Relaxed structures: amorphous Ta50Ti35Pb15 oxide

A learned potential made each cell by melting and quenching, and DFT then relaxed it at 0 K.

A cell of the glass, with its volume free (O67Pb5Ta16Ti11), relaxed in r2SCAN+rVV10:
99
Lattice="11.1651 0 0 0 11.1651 0 0 0 11.1651" pbc="T T T"
O 10.557 9.552 0.018
Ti 7.62 0.473 0.331
Ti 2.693 2.945 0.373
O 7.21 2.474 0.497
O 1.057 5.994 0.621
Ti 10.866 11.137 0.708
Ta 4.569 11.097 0.761
O 5.847 8.629 0.885
O 3.491 1.401 1.132
O 9.219 0.545 1.213
O 3.34 6.808 1.333
Ta 7.228 4.28 1.381
O 8.595 8.46 1.406
O 10.383 4.473 1.491
O 6.228 0.139 1.577
O 7.427 6.094 1.819
O 5.39 4.318 1.928
O 3.669 9.844 1.946
O 0.553 1.804 1.987
O 2.351 3.806 2.043
Ti 3.765 5.133 2.031
Ti 6.956 7.868 2.08
Pb 10.927 8.035 2.17
O 0.199 10.47 2.433
Ti 0.362 3.692 2.579
O 7.893 3.591 2.966
O 5.301 7.212 3.031
Ta 3.769 8.267 3.019
Ta 10.842 0.875 3.471
O 7.044 9.078 3.519
O 2.045 7.617 3.649
O 10.237 2.766 3.685
O 3.528 5.456 3.805
O 0.743 5.006 3.87
O 9.125 0.231 4.105
O 9.845 8.468 4.186
Ta 8.471 9.606 4.529
Ti 8.441 2.931 4.641
Ti 1.916 6.07 4.694
O 4.104 9.082 4.654
O 0.739 0.868 4.96
O 6.827 2.031 5.029
Pb 5.201 5.078 5.449
O 8.391 4.286 5.802
O 5.853 10.593 5.902
O 5.469 7.185 6.044
O 9.507 2.129 6.053
O 4.129 2.472 6.213
O 2.895 5.133 6.186
O 8.051 9.013 6.216
Ta 5.641 1.248 6.252
O 1.063 6.772 6.276
Ta 4.934 8.857 6.47
Ti 11.007 0.903 6.655
O 10.445 10.48 6.837
O 11.077 4.484 6.887
Pb 9.943 7.773 6.931
O 3.335 8.689 7.342
Ta 9.463 3.677 7.402
Ta 1.545 5.407 7.544
O 4.091 0.427 7.747
O 1.455 1.173 7.705
O 6.509 1.597 7.812
Ta 3.286 2.072 7.949
O 9.015 5.724 8.063
Pb 8.058 10.551 8.121
O 10.267 1.92 8.175
O 1.854 3.54 8.151
O 6.059 5.636 8.283
O 5.934 9.02 8.253
O 7.852 3.598 8.593
O 4.712 3.247 8.789
O 3.138 5.83 8.754
Pb 2.329 9.995 8.845
O 9.341 8.803 8.888
Ta 0.622 2.373 9.335
O 0.846 5.972 9.329
O 10.442 3.883 9.361
Ti 4.733 5.069 9.366
Ta 7.694 5.54 9.363
Ta 6.569 2.441 9.712
O 8.071 1.216 9.838
O 2.657 1.91 9.856
O 7.357 7.307 10.09
Ta 5.737 8.542 10.109
O 4.633 6.981 10.205
O 0.311 0.846 10.387
O 5.461 1.092 10.436
O 2.059 8.311 10.427
O 4.337 9.917 10.367
O 6.237 4.416 10.482
O 7.444 9.926 10.498
Ta 2.473 6.598 10.615
Ti 9.03 8.522 10.637
O 9.942 6.903 10.742
Ta 10.697 5.19 10.843
O 0.99 3.462 10.95
O 8.595 4.798 10.949
O 3.557 4.529 11.066

A cell of the glass, with its volume free (O67Pb5Ta16Ti11), relaxed in r2SCAN+rVV10:
99
Lattice="11.0977 0 0 0 11.0977 0 0 0 11.0977" pbc="T T T"
Pb 10.295 2.043 0.377
O 5.575 2.398 0.647
O 2.21 4.798 0.572
Ta 7.713 10.693 0.698
O 3.264 7.167 0.843
O 2.74 1.638 0.899
O 5.981 5.987 1.165
Ta 7.388 7.431 1.25
O 9.251 8.005 1.297
O 0.596 6.701 1.378
Ta 4.081 5.656 1.621
O 9.234 0.056 1.684
O 6.812 9.228 1.657
O 3.955 3.655 1.966
O 6.771 0.748 2.051
Ti 1.096 4.911 2.054
O 10.373 4.685 2.206
O 0.457 9.548 2.251
O 3.298 9.901 2.257
Ti 10.728 7.951 2.353
Ti 5.726 2.416 2.589
Ti 2.614 2.014 2.692
O 1.18 3.207 2.827
O 9.196 2.503 2.851
O 2.488 5.666 2.988
O 7.532 6.854 3.038
O 6.355 4.011 3.223
Ti 8.335 0.98 3.265
O 4.766 6.386 3.312
O 4.338 1.537 3.367
O 1.747 0.668 3.463
Ta 1.932 9.811 3.51
Ti 10.296 3.682 3.736
Pb 5.254 10.374 3.688
Ti 6.34 5.709 3.832
O 1.682 7.843 3.816
O 10.027 7.394 3.94
O 6.912 1.695 4.231
O 9.166 11.066 4.493
O 0.482 5.214 4.633
O 9.067 4.715 4.735
Ta 2.117 6.276 4.873
O 10.946 2.337 4.961
O 3.216 9.656 4.988
O 3.196 4.582 5.1
O 0.446 10.13 5.162
Ta 9.976 6.25 5.45
O 6.375 5.793 5.66
O 5.818 8.515 5.739
Ta 10.339 0.814 5.768
O 3.382 7.228 6.004
O 0.573 7.323 6.095
O 4.852 11.015 6.238
Pb 7.167 2.849 6.26
O 8.607 7.185 6.349
O 4.352 2.387 6.632
Ta 4.232 9.228 6.64
O 8.963 1.524 6.709
Ti 3.199 3.798 6.686
Ta 0.743 9.139 6.752
Ta 6.763 7.216 6.898
O 1.521 3 7.231
O 10.272 5.17 7.181
O 1.955 5.433 7.232
O 0.409 0.382 7.307
O 2.438 9.118 7.569
O 4.381 4.83 7.725
Ti 4.625 0.986 7.768
Ti 3.573 6.406 7.775
O 4.985 7.729 7.917
O 10.432 9.138 7.859
O 7.393 8.793 8.028
O 6.463 1.407 8.199
Ta 0.485 4.462 8.237
O 2.857 0.717 8.417
O 6.83 6.09 8.466
O 4.801 10.103 8.454
Ta 1.189 1.51 8.688
O 10.776 2.891 9.005
O 2.958 6.805 9.387
Ta 6.262 9.261 9.431
Pb 9.654 7.823 9.532
O 4.561 2.13 9.583
O 2.176 3.078 9.704
O 0.495 5.693 9.697
O 7.027 3.796 9.863
Ta 6.529 2.009 10.038
Ti 6.47 5.558 10.196
O 0.677 0.596 10.261
O 8.117 9.445 10.384
O 0.949 8.49 10.481
O 6.114 10.957 10.519
O 6.002 7.796 10.551
O 8.2 1.311 10.732
O 4.568 4.821 10.748
Ta 1.701 6.84 10.78
O 8.023 6.211 10.914
Ta 3.614 3.127 10.953
Pb 2.509 10.337 10.963

A cell of the glass, with its volume free (O67Pb5Ta16Ti11), relaxed in r2SCAN+rVV10:
99
Lattice="10.8853 0 0 0 10.8853 0 0 0 10.8853" pbc="T T T"
O 2.323 5.429 0.021
O 6.618 1.439 0.597
Ti 6.232 6.438 0.66
Ta 0.39 5.265 0.837
O 10.196 0.948 0.874
O 3.333 8.79 1.049
O 5.576 9.986 1.047
Ti 6.12 3.184 1.147
Ta 3.146 6.817 1.109
O 7.137 4.897 1.284
Pb 8.966 8.226 1.384
Ti 8.302 1.035 1.468
O 4.607 5.554 1.576
O 2.066 0.149 1.676
O 4.538 2.787 1.752
O 10.333 3.856 1.827
O 9.697 6.129 1.912
O 1.381 6.685 1.874
O 6.385 7.67 1.95
O 7.794 2.751 2.181
Ti 4.96 8.904 2.283
Ti 0.45 0.579 2.357
O 7.857 10.56 2.536
Ta 8.668 4.588 2.556
O 3.806 7.35 2.966
O 10.728 9.927 3.13
O 9.53 1.196 3.286
O 2.836 4.397 3.29
O 0.988 2.018 3.444
O 7.785 5.9 3.618
Pb 3.557 2.148 3.742
Ta 4.22 5.48 3.671
O 4.851 9.937 3.757
O 8.595 8.545 3.948
O 5.607 4.349 4.225
O 9.242 3.809 4.268
Ta 8.873 10.387 4.273
Pb 1.013 8.361 4.542
Ta 10.39 2.368 4.665
O 6.223 7.867 4.977
O 10.003 6.672 5.099
Ta 8.005 7.025 5.16
O 7.165 10.432 5.284
O 6.214 2.125 5.363
O 3.806 6.152 5.387
Ti 5.467 9.429 5.383
O 2.726 9.911 5.483
O 9.144 1.218 5.692
O 2.873 3.469 5.748
O 10.175 9.774 5.692
O 0.744 1.221 5.878
O 0.213 3.647 6.01
Ti 6.362 3.971 5.979
O 7.555 5.376 6.143
Ti 10.723 5.496 6.272
O 1.475 6.066 6.483
O 5.139 0.064 6.728
Ta 6.828 1.015 6.759
Ti 3.314 5.229 6.894
O 8.188 7.773 6.939
O 4.472 8.669 6.917
Ta 1.787 2.657 6.988
Ta 10.434 0.193 7.145
O 5.008 4.362 7.064
Ta 3.108 10.245 7.225
O 7.469 2.864 7.284
O 2.936 1.246 7.549
O 8.369 10.763 7.512
O 1.142 10.079 7.583
O 9.912 5.953 7.809
O 0.035 2.02 8.085
O 2.259 3.994 8.215
O 3.523 6.479 8.232
O 6.261 6.796 8.22
Ta 8.207 6.643 8.547
Ta 4.8 7.814 8.654
O 6.428 1.238 8.759
Pb 0.76 7.531 8.877
O 7.91 4.8 9.017
O 3.244 9.256 9.044
O 10.097 10.838 9.147
Ti 7.339 3.129 9.16
O 9.291 8.249 9.2
O 6.2 9.389 9.177
Ti 8.514 9.884 9.178
Ta 10.68 1.894 10.018
O 8.794 2.405 10.047
O 1.493 0.931 10.127
O 5.822 3.569 10.238
Ta 5.862 0.052 10.291
O 4.061 0.47 10.267
Pb 3.205 3.223 10.329
O 10.499 6.124 10.35
O 7.561 6.992 10.454
O 0.629 3.461 10.584
O 4.682 7.143 10.553
O 0.983 9.059 10.643
Ta 2.373 10.228 10.785
O 8.006 10.516 10.778

A cell of the glass, with its volume free (O68Pb4Ta16Ti12), relaxed in r2SCAN+rVV10:
100
Lattice="11.0242 0 0 0 11.0242 0 0 0 11.0242" pbc="T T T"
O 9.464 0.76 0.22
O 3.798 2.936 0.277
O 3.643 9.823 0.36
O 0.205 3.016 0.62
O 4.56 5.461 0.651
O 7.992 6.499 0.737
Ti 9.872 9.554 0.745
O 10.557 7.906 0.886
O 0.603 10.338 0.934
O 8.589 3.767 1.262
Ta 4.798 1.539 1.449
Ta 9.754 2.198 1.416
O 1.775 5.731 1.387
Ti 3.538 6.55 1.634
Ta 2.259 10.078 1.681
O 3.054 0.903 1.814
O 2.186 8.172 1.992
Pb 1.92 3.362 2.094
O 8.584 9.777 2.105
O 5.811 0.167 2.291
Ta 8.361 5.392 2.254
Ta 0.556 6.946 2.26
O 10.242 5.604 2.431
O 5.298 2.947 2.542
O 4.836 7.635 2.49
O 8.226 1.59 2.615
O 6.448 5.473 2.706
O 10.811 1.521 2.842
Ti 7.452 0.103 3.088
O 3.639 5.209 3.11
O 8.12 7.23 3.219
O 10.653 8.344 3.478
Ti 5.145 4.487 3.634
Ti 6.217 7.33 3.566
O 1.955 10.296 3.575
Ti 9.028 8.799 3.855
O 1.305 6.471 3.975
O 6.711 9.228 4.03
O 8.462 4.512 4.129
O 9.149 10.717 4.389
Ti 10.278 1.171 4.626
O 2.634 1.91 4.601
O 6.715 0.781 4.802
O 11.001 3.184 4.767
O 5.556 6.247 4.909
Ta 2.463 0.202 5.132
O 4.24 10.512 5.056
O 4.817 3.499 5.152
Ta 9.581 4.163 5.543
Ti 5.903 10.034 5.501
Pb 1.999 3.956 5.645
O 8.657 8.16 5.613
O 0.508 0.488 5.671
Ti 1.12 7.11 5.65
O 3.055 7.166 5.728
O 9.052 2.103 5.829
O 10.577 5.845 5.83
O 0.784 8.83 6.07
Ti 7.429 1.304 6.388
O 5.625 8.449 6.378
Ta 4.602 6.899 6.637
O 7.377 10.346 6.761
O 6.936 3 6.898
Ta 4.899 3.176 7.008
O 5.414 1.111 7.121
O 2.469 10.723 7.095
O 3.091 2.756 7.29
O 8.867 4.716 7.254
O 4.879 5.096 7.284
Ta 8.594 8.807 7.309
O 1.403 6.42 7.436
O 0.302 4.061 7.553
O 9.864 10.322 7.597
Ta 0.933 9.89 7.7
O 10.069 7.679 7.825
Ta 10.444 5.774 8.034
O 3.962 7.505 8.396
O 7.401 7.842 8.397
O 7.703 0.847 8.703
O 1.56 8.643 8.917
Ta 5.82 0.853 9.034
O 5.222 2.816 9.034
O 0.549 0.22 9.114
O 9.929 2.261 9.059
Pb 7.984 3.618 9.089
O 4.984 10.231 9.074
Pb 1.301 2.812 9.171
Ta 9.674 0.445 9.29
Ta 2.151 6.717 9.262
O 3.045 4.967 9.423
O 8.932 5.867 9.388
O 6.202 5.295 9.737
O 0.499 5.916 9.697
Ta 7.302 6.741 10.022
Ti 4.394 8.727 10.074
O 9.214 9.615 10.088
Ti 4.49 4.302 10.278
O 5.924 8.047 10.617
O 3.126 7.384 10.777
O 5.854 1.202 10.902

A cell of the glass, with its volume free (O67Pb5Ta16Ti11), relaxed in r2SCAN+rVV10:
99
Lattice="11.0754 0 0 0 11.0754 0 0 0 11.0754" pbc="T T T"
O 10.146 3.532 0.026
Ta 10.459 5.48 0.031
O 1.639 2.196 0.336
O 0.653 7.032 0.26
O 6.813 3.197 0.416
O 3.418 6.81 0.517
Pb 7.907 1.178 0.712
O 8.602 5.657 0.725
O 5.602 5.705 1.108
O 3.949 2.072 1.334
Pb 3.219 10.062 1.253
Ta 7.261 4.574 1.466
O 5.591 8.846 1.456
Ti 9.926 9.803 1.804
O 10.962 5.508 2.01
Ti 0.627 7.452 1.958
Ta 3.9 6.001 2.14
O 1.078 9.306 2.056
O 8.152 9.934 2.084
O 9.919 0.777 2.184
O 9.941 7.963 2.197
O 3.222 4.322 2.41
O 8.717 3.675 2.511
O 2.119 0.509 2.713
Ta 2.551 2.391 2.672
O 0.743 2.971 2.688
Pb 7.357 8.033 2.785
O 2.287 6.915 2.907
O 6.521 4.464 3.304
Ta 10.603 4.216 3.399
O 3.314 9.482 3.455
O 4.705 6.879 3.647
O 7.777 1.552 3.736
O 10.465 10.026 3.754
Ta 9.671 0.783 4.044
Ta 1.339 10.29 4.021
O 9.076 5.358 4.272
O 3.025 2.473 4.449
Ta 7.796 3.52 4.434
O 9.79 2.77 4.513
Ta 3.233 7.88 4.505
O 5.413 10.96 4.719
O 0.389 0.814 4.849
O 0.639 4.774 4.768
O 1.397 8.545 4.806
O 6.096 2.641 5.077
Ti 6.772 0.928 5.288
O 8.474 10.818 5.25
Pb 4.395 4.217 5.393
O 8.213 8.253 5.613
O 2.537 10.782 5.609
O 2.713 6.467 5.704
Ta 8.773 6.488 5.863
O 7.509 4.793 5.978
O 4.326 8.568 6.024
Ti 4.256 10.599 6.103
O 10.556 6.676 6.167
O 8.185 2.236 6.291
Ti 1.169 5.791 6.278
Pb 1.761 1.821 6.62
O 2.243 4.245 6.921
O 5.718 6.473 6.862
Ti 8.236 9.846 6.897
O 4.469 1.121 7.029
O 6.724 10.88 6.983
O 5.208 3.862 7.62
O 9.257 0.227 7.718
O 8.246 6.396 7.694
Ta 5.106 7.946 7.843
Ta 6.655 4.938 7.865
O 4.564 9.902 8.005
Ta 8.768 2.201 8.066
O 1.189 6.16 8.09
O 6.897 8.554 8.072
O 10.629 2.828 8.156
O 9.448 9.038 8.367
Ta 5.502 0.545 8.643
O 8.111 3.902 8.558
O 3.753 6.327 8.648
Ta 2.365 4.844 8.747
O 7.023 1.605 8.825
O 2.157 2.833 9.054
Ti 8.558 7.632 9.11
O 0.691 0.543 9.329
Ti 10.218 10.758 9.38
O 6.324 5.804 9.549
O 9.831 6.47 9.651
O 4.221 1.296 9.788
O 4.973 8.027 9.863
O 9.516 1.394 9.958
Ta 0.306 2.519 9.985
O 0.896 4.595 10.072
O 6.22 10.624 10.192
O 3.735 4.406 10.307
Ti 4.662 6.111 10.34
Ti 3.35 2.561 10.719
O 7.795 8.106 10.719
Ti 6.22 8.961 10.887
O 10.056 10.025 11.031

A cell of the glass, with its volume free (O67Pb5Ta16Ti11), relaxed in r2SCAN+rVV10:
99
Lattice="11.1537 0 0 0 11.1537 0 0 0 11.1537" pbc="T T T"
Ta 2.361 11.131 0.126
Ti 8.577 1.379 0.393
O 9.223 10.86 0.407
Ti 2.459 4.329 0.565
O 7.311 7.58 0.689
O 4.101 0.524 0.773
O 10.261 2.35 0.779
O 10.236 8.707 0.96
O 2.302 9.485 1.026
Pb 5.575 6.004 1.156
O 1.729 0.953 1.6
O 3.136 7.093 1.577
O 3.214 3.125 1.709
O 5.017 9.14 1.837
Pb 7.494 9.514 1.784
O 7.846 1.934 1.969
O 1.543 5.11 2.085
Ta 3.69 1.438 2.414
Ti 10.507 8.665 2.723
Pb 0.468 2.758 2.755
O 5.383 1.86 2.942
O 10.431 10.493 3.017
O 6.407 4.447 3.195
O 0.821 7.634 3.192
Ta 2.253 6.387 3.308
O 8.884 8.15 3.26
Ti 7.011 2.753 3.428
O 4.061 5.58 3.495
Ta 4.689 9.149 3.586
O 6.002 7.541 3.738
O 3.628 10.833 3.693
O 2.591 1.917 4.085
O 8.64 3.513 4.208
Ti 5.668 5.86 4.271
O 3.363 7.993 4.423
O 6.121 10.11 4.444
O 10.656 1.789 4.488
Ta 10.24 0.057 4.739
O 1.121 10.734 5.048
O 8.353 11.13 5.048
O 1.905 5.741 5.093
O 6.613 2.042 5.187
Ta 2.748 0.551 5.373
O 7.403 5.719 5.417
Pb 8.098 8.29 5.394
O 10.307 9.161 5.493
Ta 6.57 0.258 5.847
Ta 8.808 4.31 5.846
O 10.33 5.371 5.84
O 4.972 6.291 6.018
O 4.521 0.16 6.233
Ti 3.318 7.341 6.373
O 1.52 7.955 6.453
O 2.461 1.865 6.748
Ti 0.896 5.541 6.719
O 10.536 0.23 6.835
O 9.549 2.827 6.832
Ta 0.507 9.502 6.789
Ti 6.487 5.864 7.19
O 6.894 10.03 7.17
O 2.166 10.55 7.173
O 7.55 4.341 7.441
O 4.068 8.686 7.356
O 1.052 3.975 7.486
O 7.606 1.167 7.646
O 2.765 6.104 7.655
Ta 9.562 1.387 8.008
O 7.315 7.17 8.055
O 0.085 6.4 8.163
Ta 3.71 10.349 8.298
Ta 2.017 2.51 8.455
O 5.306 5.306 8.469
O 10.976 9.238 8.461
O 5.239 0.104 8.835
O 3.39 3.662 8.769
O 0.093 1.974 8.891
Ta 7.109 10.773 9.023
O 9.136 10.797 9.086
Ti 3.697 5.54 9.23
O 2.701 0.835 9.36
Pb 6.574 3.375 9.354
O 8.98 2.433 9.754
O 7.038 9.106 9.84
Ti 0.057 6.478 9.885
O 9.539 7.587 9.947
O 3.167 9.528 9.889
Ta 7.705 7.216 10.029
O 4.186 7.171 10.137
O 7.242 5.43 10.335
Ti 10.677 3.147 10.404
Ta 10.361 9.638 10.381
O 7.093 0.873 10.513
O 10.441 4.933 10.52
O 1.91 5.984 10.46
O 0.823 8.158 10.47
O 0.538 10.869 10.542
O 1.479 3.215 10.573
O 4.069 4.678 10.973
Ta 2.663 7.883 11.084
